Relaxed surfaces of GaMgF5 (C2/c)

Miller indices refer to the conventional cell with roughly a = 7.1 Å, b = 7.2 Å, c = 7.1 Å, beta = 119.8°. A slab's termination, or an adsorbate's site, needn't be the most stable one. Unless it was free, the lattice is the bulk crystal's, which may come from another functional.

A (001) slab (40 F, 8 Ga and 8 Mg atoms), relaxed in r2SCAN with the first 22 atoms held:
56
Lattice="5.1616 0 0 0.1849 10.3215 0 0 0 26.7214" pbc="T T F"
F 0.251 2.342 11.565
F 0.344 7.503 11.565
Ga 3.916 1.268 11.811
Mg 1.382 3.848 11.811
Ga 4.009 6.428 11.811
Mg 1.474 9.009 11.811
F 2.42 0.194 12.056
F 2.512 5.354 12.056
F 5.043 5.144 12.777
F 5.135 10.304 12.777
F 3.637 2.238 13.361
F 3.729 7.399 13.361
F 1.405 3.592 13.944
F 1.498 8.753 13.944
F 1.571 1.058 14.665
F 1.663 6.219 14.665
Ga 2.671 2.535 14.911
Mg 0.137 5.116 14.911
Ga 2.764 7.696 14.911
Mg 0.229 10.276 14.911
F 3.772 4.012 15.156
F 3.864 9.173 15.156
F 1.348 9.306 7.454
F 4.002 1.265 7.814
F 4.053 3.874 8.109
F 3.677 6.441 8.263
F 1.093 6.637 8.377
F 4.059 9.023 8.428
Ga 0.217 10.315 8.528
Ga 5.071 5.295 8.644
F 1.294 1.365 8.71
Mg 2.443 8.046 8.675
Mg 2.787 2.529 8.785
F 1.358 4.108 9.05
F 1.291 9.299 9.882
F 4.218 0.515 10.169
F 4.639 5.239 10.437
F 2.944 7.655 10.836
F 2.836 2.675 10.851
F 3.973 1.508 15.899
F 4.046 6.588 15.851
F 1.632 2.788 16.405
F 2.127 7.963 16.684
F 0.568 10.153 16.823
F 0.604 4.975 16.932
Mg 3.507 6.983 17.832
Ga 1.651 3.806 17.946
Mg 4.221 1.23 18.029
F 2.907 10.262 18.049
F 5.115 7.926 18.201
F 2.763 5.244 18.306
Ga 1.365 9.205 18.26
F 2.934 2.645 18.576
F 0.281 2.832 18.621
F 2.405 7.962 19.148
F 0.193 0.083 19.253

A (10-2) slab (60 F, 12 Ga and 12 Mg atoms), relaxed in r2SCAN with the first 28 atoms held:
84
Lattice="7.3647 0 0 0 12.5525 0 0 0 23.9597" pbc="T T F"
F 1.82 6.192 10.733
F 5.544 12.469 10.733
Ga 0 0.04 11.087
Mg 3.682 0.04 11.087
F 7.202 1.945 11.056
F 4.163 3.178 11.087
F 7.202 4.412 11.117
Ga 0 6.317 11.087
Mg 3.682 6.317 11.087
F 0.163 8.221 11.056
F 3.202 9.455 11.087
F 0.163 10.688 11.117
F 1.82 0.165 11.44
F 5.544 6.441 11.44
F 1.862 3.061 12.52
F 5.503 9.337 12.52
F 3.52 5.09 12.843
F 3.845 11.366 12.843
F 6.884 0.047 12.873
F 3.845 1.281 12.903
Mg 0 3.185 12.873
Ga 3.682 3.185 12.873
F 0.48 6.323 12.873
F 3.52 7.557 12.903
Mg 0 9.461 12.873
Ga 3.682 9.461 12.873
F 5.503 3.31 13.226
F 1.862 9.586 13.226
F 1.776 0.002 6.959
F 5.588 6.278 6.959
F 5.493 0.21 7.241
F 1.872 6.486 7.241
F 3.472 2.392 7.469
F 3.892 8.669 7.469
Ga 7.351 0.073 7.578
Ga 0.013 6.349 7.578
F 0.113 1.881 7.728
F 0.202 4.545 7.712
F 7.251 8.158 7.728
F 7.163 10.821 7.712
Mg 3.563 0.421 7.76
Mg 3.801 6.697 7.76
F 5.525 3.088 8.98
F 3.795 5.056 8.986
F 1.839 9.365 8.98
F 3.57 11.332 8.986
Ga 3.71 3.152 9.175
Ga 3.655 9.428 9.175
F 0.571 0.01 9.329
Mg 0.032 3.205 9.277
F 6.794 6.286 9.329
Mg 7.333 9.481 9.277
F 1.922 3.301 9.546
F 5.443 9.577 9.546
F 3.55 1.217 9.566
F 3.815 7.494 9.566
F 0.133 2.008 14.393
F 5.604 6.201 14.414
F 7.232 8.285 14.393
F 1.76 12.477 14.414
F 3.112 3.216 14.63
F 4.253 9.492 14.63
Mg 3.65 0.02 14.682
Mg 3.714 6.297 14.682
Ga 7.337 0.074 14.785
Ga 0.028 6.35 14.785
F 5.522 0.137 14.98
F 0.112 4.446 14.974
F 1.843 6.413 14.98
F 7.252 10.722 14.974
F 3.569 1.344 16.232
Mg 0.119 2.804 16.2
F 3.884 4.957 16.248
F 3.796 7.62 16.232
Mg 7.246 9.081 16.2
F 3.48 11.233 16.248
Ga 3.696 3.153 16.381
Ga 3.669 9.429 16.381
F 0.21 0.833 16.49
F 7.155 7.109 16.49
F 5.554 3.016 16.719
F 1.811 9.292 16.719
F 1.906 3.224 17.001
F 5.459 9.5 17.001

A (001) slab (20 F, 4 Ga and 4 Mg atoms), relaxed in r2SCAN with the first 12 atoms held:
28
Lattice="5.1616 0 0 -0.0925 5.1608 0 0 0 26.1382" pbc="T T F"
F 2.558 2.836 10.844
F 2.816 0.21 11.565
Mg 1.289 1.313 11.811
Ga 3.824 3.893 11.811
F 4.925 2.416 12.056
F -0.071 4.95 12.777
F 2.859 3.596 13.361
F 1.545 1.341 13.944
F 4.075 1.551 14.665
Mg 0.044 0.045 14.911
Ga 2.579 2.625 14.911
F 1.082 3.7 15.156
F 0.959 1.173 7.48
F 3.897 3.864 7.933
F 1.304 3.95 8.447
Ga 5.153 0.005 8.565
Mg 2.201 2.3 8.627
F 3.713 1.161 8.771
F 0.982 1.211 9.895
F 4.802 4.315 10.336
F 3.641 3.897 16.034
F 2.078 1.565 16.444
F 0.088 0.287 17.627
Mg 3.869 3.991 17.979
Ga 1.474 1.465 18.17
F 0.202 2.779 18.426
F 2.556 0.052 18.67
F 2.759 2.631 18.804

A (10-1) slab (40 F, 8 Ga and 8 Mg atoms), relaxed in r2SCAN with the first 22 atoms held:
56
Lattice="7.2106 0 0 0 7.3647 0 0 0 26.7616" pbc="T T F"
F 2 1.82 11.457
F 5.605 1.862 11.457
Ga 1.933 0 11.826
Mg 5.538 0 11.826
Mg 1.933 3.682 11.826
Ga 5.538 3.682 11.826
F 1.866 5.544 12.194
F 5.471 5.503 12.194
F 3.602 0.163 12.743
F 7.207 3.52 12.743
F 1.053 0.48 13.381
F 4.658 3.202 13.381
F 5.715 0.163 14.018
F 2.11 3.52 14.018
F 0.241 5.544 14.568
F 3.846 5.503 14.568
Ga 0.174 0 14.936
Mg 3.779 0 14.936
Mg 0.174 3.682 14.936
Ga 3.779 3.682 14.936
F 0.107 1.82 15.304
F 3.712 1.862 15.304
F 5.157 0.067 7.469
F 0.049 5.362 8.03
F 1.839 7.329 8.01
F 5.382 3.514 8.121
F 3.597 5.404 8.281
F 0.103 1.882 8.446
Ga 3.653 7.247 8.582
Mg 6.977 7.282 8.58
Ga 7.123 3.67 8.667
F 3.559 1.731 8.839
Mg 3.613 3.622 8.925
F 1.669 3.746 9.421
F 5.317 7.078 9.825
F 2.907 6.9 10.311
F 6.58 4.151 10.356
F 3.835 3.818 10.907
F 0.272 7.248 10.915
F 5.44 3.799 15.847
F 1.877 7.229 15.854
F 6.342 6.896 16.405
F 2.805 4.147 16.45
F 0.394 3.969 16.937
F 4.043 7.301 17.341
Mg 2.099 0.06 17.837
F 2.153 1.951 17.923
Ga 5.8 0.012 18.094
Ga 2.059 3.8 18.179
Mg 5.945 3.765 18.182
F 5.609 1.8 18.316
F 2.115 5.643 18.481
F 0.33 0.169 18.64
F 5.662 5.685 18.731
F 3.873 3.718 18.752
F 0.555 3.615 19.293

A (100) slab (40 F, 8 Ga and 8 Mg atoms), relaxed in r2SCAN with the first 24 atoms held:
56
Lattice="7.1469 0 0 0 7.3647 0 0 0 26.2011" pbc="T T F"
F 3.927 1.82 11.409
F 0.354 5.544 11.409
Ga 0 0 11.532
Ga 3.573 0 11.532
F 1.787 0.48 11.532
Mg 0 3.682 11.532
Mg 3.573 3.682 11.532
F 5.36 6.884 11.532
F 6.793 1.82 11.654
F 3.22 5.544 11.654
F 1.752 3.52 12.765
F 5.325 3.845 12.765
F 3.596 0.163 13.436
F 0.023 7.202 13.436
F 5.702 1.862 14.547
F 2.128 5.503 14.547
Mg 1.775 0 14.67
Mg 5.348 0 14.67
F 3.562 3.202 14.67
Ga 1.775 3.682 14.67
Ga 5.348 3.682 14.67
F 7.135 4.163 14.67
F 1.421 1.862 14.793
F 4.995 5.503 14.793
F 0.809 0.243 7.164
F 4.383 7.121 7.164
F 2.732 2.04 7.732
F 6.306 5.325 7.732
Mg 6.179 0.018 7.837
F 5.563 2.015 7.764
F 1.99 5.349 7.764
Mg 2.605 7.347 7.837
F 0.505 3.176 8.324
Ga 2.289 3.672 8.335
Ga 5.862 3.693 8.335
F 4.079 4.189 8.324
F 6.948 0.115 9.646
F 3.375 7.25 9.646
F 2.159 3.573 10.176
F 5.733 3.791 10.176
F 3.189 0.109 16.025
F 6.762 7.256 16.025
F 5.547 3.568 16.555
F 1.974 3.797 16.555
Ga 3.06 0.01 17.866
F 4.843 0.506 17.878
F 1.27 6.858 17.878
Ga 6.633 7.354 17.866
F 6.932 1.667 18.437
Mg 2.743 3.7 18.364
Mg 6.316 3.665 18.364
F 3.359 5.698 18.437
F 2.616 1.643 18.47
F 6.189 5.722 18.47
F 4.539 3.439 19.037
F 0.966 3.926 19.037
